Relaxed structures from a DFT study of a free-standing (201) film of 7 cation layers cut from antipolar orthorhombic (Pbca) Hf0.5Zr0.5O2; indexed on a 10.0 × 5.2 × 5.1 Å cell, Hf and Zr in alternate planes, bare

They can include metastable forms, forms that only their symmetry keeps from distorting, and reference structures, such as a clean host or a free molecule. Many lattices were held, and may come from another functional. Learned potentials proposed many of the starting structures, and made any amorphous part.

A film (14 Hf, 56 O and 14 Zr atoms), relaxed in r2SCAN+rVV10:
84
Lattice="5.2385 0 0 0 14.248 0 0 0 26.1" pbc="T T F"
O 2.596 5.369 6.982
O 2.532 12.512 7.017
O 3.905 9.107 7.367
O 3.882 1.991 7.466
Hf 2.798 0.116 7.805
O 1.414 1.735 7.77
Zr 2.638 3.549 7.847
Hf 2.822 7.248 7.823
O 1.399 8.83 7.751
Zr 2.621 10.572 7.778
O 4.672 6.934 8.546
O 4.59 14.116 8.705
O 4.077 11.102 9.114
Zr 5.165 1.983 9.232
O 4.118 3.964 9.214
Zr 5.131 9.066 9.273
O 2.026 6.44 9.401
O 1.895 13.758 9.42
O 1.367 3.739 9.47
O 1.4 10.838 9.45
Hf 0.196 5.568 9.824
Hf 0.191 12.562 9.756
O 3.167 8.792 9.97
O 3.257 1.833 10.358
O 0.471 7.874 10.828
O 0.621 1.257 11.043
O 3.957 12.855 11.108
Hf 2.833 3.811 11.205
O 3.89 5.71 11.163
Hf 2.865 10.879 11.158
Zr 2.452 0.211 11.378
Zr 2.452 7.363 11.354
O 4.755 10.299 11.536
O 1.312 12.476 11.484
O 1.329 5.319 11.556
O 4.615 3.554 12.145
O 2.085 9.448 12.262
O 2.04 2.87 12.778
O 3.917 0.393 12.911
O 3.957 7.52 12.895
Hf 0.195 9.052 13
Zr 5.072 12.707 13.041
Hf 0.201 1.987 13.074
Zr 5.078 5.621 13.107
O 1.353 0.066 13.218
O 1.311 7.176 13.234
O 3.212 11.783 13.27
O 3.149 5.265 13.824
O 0.617 11.096 13.951
O 0.485 4.303 14.529
O 3.944 9.339 14.548
O 3.951 2.202 14.625
Hf 2.813 0.263 14.738
Hf 2.823 7.322 14.758
Zr 2.4 3.832 14.935
O 1.377 8.954 14.94
Zr 2.439 10.872 14.868
O 1.309 1.817 15
O 4.582 13.417 15.095
O 4.755 6.763 15.325
O 1.953 12.894 15.711
O 2.051 5.915 16.099
Zr 5.077 9.121 16.296
Zr 5.077 2.141 16.358
O 3.913 10.983 16.627
O 3.321 0.964 16.685
O 3.888 3.906 16.673
O 3.21 8.256 16.705
Hf 0.144 5.637 16.9
O 1.164 10.755 16.886
Hf 0.12 12.706 16.868
O 1.199 3.626 16.998
O 0.641 0.557 17.413
O 0.571 7.743 17.594
Hf 2.641 11.181 18.222
Zr 2.462 0.344 18.322
Hf 2.654 4.136 18.308
Zr 2.456 7.476 18.32
O 3.849 12.957 18.312
O 3.864 5.866 18.378
O 1.375 12.699 18.63
O 1.358 5.587 18.741
O 2.748 2.245 19.085
O 2.701 9.396 19.118

A film (14 Hf, 56 O and 14 Zr atoms), relaxed in r2SCAN+rVV10:
84
Lattice="5.2385 0 0 0 14.248 0 0 0 26.3" pbc="T T F"
O 2.892 12.712 6.998
O 3.812 2.06 7.609
O 3.703 9.187 7.617
O 1.246 8.991 7.681
Hf 2.828 0.185 7.901
O 1.336 1.787 7.935
Zr 2.377 10.914 7.857
O 0.519 11.667 7.861
Zr 2.456 3.506 8.108
O 1.706 5.494 8.054
O 4.26 6.398 8.189
Hf 2.579 7.524 8.293
O 4.532 14.216 8.95
Zr 5.085 9.305 9.123
O 4.003 3.886 9.404
Zr 5.076 1.958 9.451
Hf 0.159 5.553 9.542
O 3.812 11.072 9.45
O 1.892 13.729 9.493
Hf 0.176 12.49 9.674
O 1.281 3.597 9.771
O 1.406 10.624 9.832
O 1.037 7.473 9.859
O 3.475 8.202 9.993
O 3.226 1.83 10.603
O 0.622 1.248 11.235
O 3.917 5.733 11.167
Hf 2.826 3.849 11.344
O 3.96 12.829 11.259
Hf 2.817 10.948 11.351
Zr 2.44 0.129 11.474
O 1.361 5.454 11.477
Zr 2.493 7.284 11.573
O 1.256 12.479 11.571
O 4.613 10.035 11.687
O 1.968 9.286 12.185
O 4.609 3.595 12.323
O 1.976 3.037 12.971
O 4.015 7.524 13.013
O 3.9 0.392 13.051
Zr 5.093 5.604 13.12
Zr 5.063 12.752 13.119
Hf 0.2 1.974 13.185
Hf 0.188 9.11 13.238
O 1.363 0.061 13.358
O 1.28 7.181 13.355
O 3.212 11.75 13.421
O 3.177 5.348 13.953
O 0.645 11.109 14.023
O 3.949 2.235 14.738
O 0.48 4.493 14.719
O 3.91 9.372 14.721
Hf 2.814 0.288 14.874
Hf 2.832 7.363 14.929
Zr 2.379 3.887 15.043
O 1.292 1.864 15.105
O 1.383 8.993 15.107
Zr 2.431 10.924 15.064
O 4.562 13.421 15.236
O 4.75 6.931 15.565
O 1.939 12.923 15.86
O 2.065 5.991 16.26
Zr 5.067 2.175 16.476
Zr 5.061 9.115 16.488
O 3.311 1.003 16.811
O 3.888 3.945 16.787
O 3.906 11.01 16.803
O 3.163 8.334 16.893
Hf 0.145 5.669 17.024
O 1.151 10.788 17.043
Hf 0.1 12.739 17.02
O 1.211 3.653 17.098
O 0.63 0.594 17.536
O 0.557 7.79 17.816
Hf 2.653 4.163 18.427
Hf 2.623 11.212 18.389
Zr 2.45 0.381 18.452
O 3.858 5.89 18.511
Zr 2.449 7.509 18.497
O 3.832 13 18.46
O 1.36 12.741 18.779
O 1.344 5.594 18.867
O 2.74 2.277 19.214
O 2.688 9.437 19.302

A film (14 Hf, 56 O and 14 Zr atoms), relaxed in r2SCAN+rVV10:
84
Lattice="5.2385 0 0 0 14.248 0 0 0 26.3" pbc="T T F"
O 2.596 5.33 7.012
O 2.532 12.485 7.1
O 3.911 9.104 7.444
O 3.88 1.961 7.547
O 1.416 1.704 7.847
O 1.399 8.806 7.814
Hf 2.799 0.089 7.884
Zr 2.64 3.532 7.914
Hf 2.82 7.214 7.861
Zr 2.613 10.548 7.865
O 4.685 6.882 8.517
O 4.582 14.088 8.801
O 4.052 11.07 9.23
Zr 5.171 1.962 9.305
O 4.118 3.937 9.292
Zr 5.121 9.026 9.336
O 2.071 6.352 9.426
O 1.361 3.717 9.531
O 1.385 10.797 9.539
O 1.888 13.731 9.499
Hf 0.189 12.529 9.844
Hf 0.199 5.584 9.854
O 3.15 8.701 10
O 3.267 1.821 10.467
O 0.465 7.705 10.774
O 0.638 1.276 11.125
O 3.869 5.676 11.219
O 3.966 12.818 11.207
Hf 2.829 3.783 11.258
Hf 2.875 10.839 11.256
Zr 2.432 7.332 11.389
Zr 2.44 0.181 11.452
O 1.342 5.304 11.608
O 4.735 10.133 11.584
O 1.305 12.446 11.572
O 2.039 9.375 12.317
O 4.558 3.564 12.356
O 1.976 2.977 12.886
O 3.889 0.399 12.98
O 3.983 7.523 12.983
Zr 5.073 5.588 13.11
Zr 5.062 12.718 13.146
Hf 0.185 1.924 13.214
Hf 0.173 9.084 13.199
O 1.357 0.07 13.282
O 1.256 7.195 13.322
O 3.25 11.647 13.292
O 0.607 11.06 13.984
O 3.251 5.438 14.149
O 0.598 4.732 14.739
O 3.992 2.196 14.754
Hf 2.775 7.424 14.751
O 3.913 9.227 14.822
Hf 2.812 0.325 14.854
Zr 2.44 10.85 14.944
Zr 2.43 3.748 14.968
O 1.292 1.857 15.051
O 1.363 8.958 15.133
O 4.586 13.428 15.111
O 1.976 12.874 15.669
O 1.763 6.538 16.325
O 4.221 7.194 16.437
O 3.834 4.085 16.507
O 3.988 11.11 16.538
Zr 5.059 2.163 16.69
O 3.297 0.942 16.812
Zr 5.115 9.146 16.782
O 1.413 3.641 16.888
O 1.269 10.814 16.914
Hf 0.197 12.718 16.879
Hf 0.17 5.409 17.102
O 0.697 0.425 17.379
Zr 2.669 7.161 18.058
O 0.966 8.297 18.162
Hf 2.819 11.197 18.183
O 3.528 9.235 18.282
Hf 2.851 3.814 18.42
O 3.939 12.888 18.376
Zr 2.417 0.28 18.463
O 4.648 2.896 18.476
O 4.006 5.651 18.596
O 1.514 5.502 18.666
O 1.45 12.612 18.701
O 2.259 2.043 19.288
